Relaxed surfaces of Ca5AlSiSb (Ima2)

Miller indices refer to the conventional cell with roughly a = 15.1 Å, b = 7.9 Å, c = 7.9 Å. A slab's termination, or an adsorbate's site, needn't be the most stable one. Unless it was free, the lattice is the bulk crystal's, which may come from another functional.

A (100) slab (4 Al, 20 Ca, 4 Sb and 4 Si atoms, net moment 3.8 μB), relaxed in r2SCAN with the first 16 atoms held:
32
Lattice="7.9419 0 0 0 7.9489 0 0 0 28.1931" pbc="T T F"
Ca 0.041 0.076 11.209
Si 3.04 0.942 11.209
Si 7.011 3.033 11.209
Ca 4.012 3.898 11.209
Al 0.88 4.874 11.209
Al 4.851 7.05 11.209
Ca 5.348 1.388 13.285
Ca 1.377 2.587 13.285
Ca 6.568 5.334 13.278
Ca 2.597 6.589 13.278
Sb 0.037 0 14.908
Sb 4.008 3.974 14.908
Ca 2.597 1.36 16.539
Ca 6.568 2.614 16.539
Ca 1.377 5.362 16.532
Ca 5.348 6.561 16.532
Sb 3.861 4.026 8.009
Sb 7.831 7.898 8.009
Ca 6.463 5.337 8.941
Ca 2.492 6.586 8.941
Ca 5.392 1.532 9.029
Ca 1.421 2.442 9.029
Ca 3.987 4.029 18.485
Ca 0.016 7.895 18.485
Al 4.865 0.901 18.641
Al 0.894 3.073 18.641
Si 6.998 4.915 18.609
Si 3.027 7.009 18.609
Ca 2.539 1.384 20.61
Ca 6.51 2.59 20.61
Ca 1.402 5.409 20.562
Ca 5.373 6.514 20.562

A (100) slab (4 Al, 20 Ca, 4 Sb and 4 Si atoms, net moment 0.2 μB), relaxed in r2SCAN:
32
Lattice="7.9419 0 0 0 7.9489 0 0 0 29.8166" pbc="T T F"
Sb 7.928 7.91 7.87
Ca 2.467 1.323 9.083
Ca 6.61 2.478 9.085
Ca 1.355 5.484 9.158
Ca 5.48 6.571 9.171
Al 4.806 0.944 11.175
Al 0.913 3.111 11.17
Si 6.996 4.872 11.205
Si 3.085 7 11.191
Ca 0.048 7.892 11.207
Ca 4.016 4.036 11.3
Ca 2.595 1.349 13.316
Ca 6.598 2.624 13.289
Ca 1.364 5.369 13.296
Ca 5.346 6.593 13.273
Sb 0.021 0.012 14.9
Sb 3.992 3.986 14.917
Ca 5.335 1.394 16.521
Ca 1.375 2.618 16.543
Ca 6.566 5.323 16.5
Ca 2.627 6.599 16.527
Ca 0.045 0.061 18.517
Si 3.025 0.897 18.612
Si 7.056 3.025 18.626
Ca 4.019 3.917 18.609
Al 0.835 4.919 18.641
Al 4.884 7.086 18.646
Ca 1.509 2.596 20.645
Ca 5.326 1.51 20.659
Ca 6.438 5.297 20.734
Ca 2.639 6.452 20.732
Sb 3.957 3.935 21.946

A (211) slab (6 Al, 30 Ca, 6 Sb and 6 Si atoms, net moment 0.5 μB), relaxed in r2SCAN with the first 18 atoms held:
48
Lattice="9.2897 0 0 -0.0059 11.2365 0 0 0 28.3571" pbc="T T F"
Ca 5.449 11.161 11.898
Ca 5.387 5.651 11.984
Ca 7.605 8.442 12.493
Ca 2.089 6.481 12.895
Ca 2.095 10.369 12.895
Si 4.538 8.429 13.101
Ca 6.557 2.829 13.867
Al 3.748 1.561 14.145
Si 3.735 4.143 14.161
Sb 8.367 5.602 14.176
Sb 8.365 11.22 14.176
Ca 0.904 2.826 14.457
Al 2.976 8.451 15.157
Ca 5.395 6.483 15.405
Ca 5.39 10.371 15.398
Ca 9.15 8.449 15.839
Ca 2.054 5.546 16.373
Ca 1.992 0.036 16.459
Ca 8.831 0.039 7.776
Ca 1.555 3.084 8.266
Ca 5.328 0.887 8.495
Ca 5.522 4.68 8.456
Si 7.899 2.662 8.627
Sb 2.327 11.136 9.531
Al 7.068 7.247 9.587
Ca 0.636 8.316 9.629
Si 7.113 9.756 9.631
Sb 2.581 5.685 9.778
Ca 4.279 8.461 9.999
Al 6.338 2.793 10.705
Ca 8.741 4.785 10.755
Ca 8.801 0.912 11.02
Ca 3.257 2.847 11.384
Ca 4.217 2.84 16.914
Ca 7.978 0.93 17.311
Ca 8.012 4.77 17.504
Si 1.161 2.797 17.639
Ca 3.174 8.456 18.353
Sb 4.894 5.637 18.499
Ca 6.803 8.299 18.581
Al 0.388 7.204 18.695
Si 0.352 9.752 18.681
Sb 5.13 11.164 18.825
Ca 2.193 0.875 19.839
Al 8.951 2.723 19.778
Ca 2.105 4.724 19.827
Ca 5.83 3.053 20.07
Ca 7.909 11.159 20.585

A (210) slab (8 Al, 40 Ca, 8 Sb and 8 Si atoms, net moment 1.5 μB), relaxed in r2SCAN:
64
Lattice="7.9419 0 0 0 21.7181 0 0 0 24.4266" pbc="T T F"
Al 4.907 13.85 7.477
Ca 5.236 10.762 7.649
Ca 2.692 21.693 7.603
Si 2.939 3.103 7.738
Ca 6.285 16.621 7.894
Ca 1.659 5.788 7.98
Ca 0.061 13.331 8.101
Ca 0.046 2.588 8.171
Sb 3.937 7.949 8.363
Ca 1.498 9.982 8.434
Sb 4.032 18.791 8.374
Ca 6.464 20.802 8.461
Al 4.879 1.886 8.639
Si 3.022 12.646 8.689
Ca 2.739 15.781 8.689
Ca 5.161 4.982 8.788
Al 0.875 0.233 10.13
Si 7.059 11.102 10.076
Ca 6.572 8.021 10.256
Ca 1.425 18.879 10.329
Ca 5.35 13.748 10.551
Ca 2.585 2.937 10.718
Sb 0.057 15.877 10.7
Ca 4.004 10.473 10.847
Sb 7.939 5.026 10.854
Ca 4.028 21.196 10.859
Ca 2.619 7.093 11.219
Ca 5.352 17.991 11.2
Al 0.896 9.789 11.438
Ca 1.375 12.888 11.361
Ca 6.59 2.01 11.458
Si 7.017 20.629 11.46
Al 4.867 8.242 12.988
Ca 2.619 16.02 12.969
Si 3.046 19.12 12.967
Ca 5.346 5.143 13.065
Ca 1.381 0.04 13.226
Ca 6.59 10.937 13.208
Ca 0.033 7.557 13.58
Sb 3.968 13.005 13.572
Ca 0.057 18.553 13.567
Sb 4.028 2.154 13.727
Ca 6.556 15.093 13.708
Ca 1.379 4.283 13.875
Ca 5.396 20.87 14.098
Ca 2.601 10.01 14.171
Al 4.846 17.798 14.297
Si 3.088 6.928 14.351
Ca 1.19 13.048 15.638
Ca 6.71 2.249 15.738
Si 6.993 5.385 15.737
Al 0.908 16.145 15.788
Ca 5.469 8.048 15.992
Ca 2.493 18.947 15.965
Sb 7.908 10.081 16.063
Sb 0.061 20.958 16.053
Ca 4.032 4.7 16.326
Ca 4.017 15.443 16.256
Ca 5.63 12.242 16.446
Ca 2.314 1.41 16.533
Si 6.91 14.927 16.689
Ca 1.265 7.268 16.778
Ca 6.663 18.055 16.823
Al 0.936 4.181 16.949

A (201) slab (8 Al, 40 Ca, 8 Sb and 8 Si atoms, net moment 3.7 μB), relaxed in r2SCAN with the first 32 atoms held:
64
Lattice="7.9489 0 0 0 21.7079 0 0 0 24.3743" pbc="T T F"
Si 3.033 7.651 10.217
Si 4.916 18.505 10.217
Ca 2.587 10.755 10.271
Ca 5.362 21.609 10.271
Ca 1.388 5.02 10.602
Ca 6.561 15.874 10.602
Sb 3.974 2.932 10.876
Ca 0.076 8.363 10.879
Sb 3.974 13.786 10.876
Ca 7.873 19.217 10.879
Ca 1.36 0.789 11.107
Ca 6.589 11.643 11.107
Ca 5.334 5.917 11.428
Ca 2.614 16.771 11.428
Al 4.874 8.976 11.451
Al 3.075 19.83 11.451
Si 0.942 10.557 12.923
Si 7.007 21.411 12.923
Ca 6.561 2.806 12.978
Ca 1.388 13.66 12.978
Ca 2.587 7.925 13.309
Ca 5.362 18.779 13.309
Ca 4.051 0.414 13.586
Sb 0 5.838 13.583
Ca 3.898 11.268 13.586
Sb 0 16.692 13.583
Ca 2.614 3.694 13.814
Ca 5.334 14.548 13.814
Ca 6.589 8.822 14.135
Ca 1.36 19.676 14.135
Al 0.899 1.028 14.158
Al 7.05 11.882 14.158
Si 0.998 4.818 7.687
Ca 1.303 7.913 7.658
Si 6.951 15.672 7.687
Ca 6.646 18.767 7.658
Ca 2.276 2.155 7.901
Ca 5.673 13.008 7.901
Ca 3.881 5.4 8.237
Ca 4.068 16.254 8.237
Sb 0.013 10.825 8.326
Sb 7.936 21.679 8.326
Ca 5.445 8.849 8.436
Ca 2.504 19.703 8.436
Al 6.968 6.045 8.541
Al 0.981 16.899 8.541
Ca 6.695 2.954 8.637
Ca 1.254 13.808 8.637
Si 4.917 2.62 15.666
Ca 5.255 5.777 15.7
Si 3.032 13.474 15.666
Ca 2.694 16.631 15.7
Ca 1.478 10.825 15.926
Ca 6.471 21.679 15.926
Sb 3.867 8.748 16.099
Sb 4.082 19.602 16.099
Ca 7.854 3.338 16.313
Ca 0.095 14.192 16.313
Ca 1.601 6.551 16.533
Ca 6.348 17.405 16.533
Ca 2.715 0.682 16.759
Ca 5.234 11.536 16.759
Al 3.084 3.816 16.903
Al 4.865 14.67 16.903
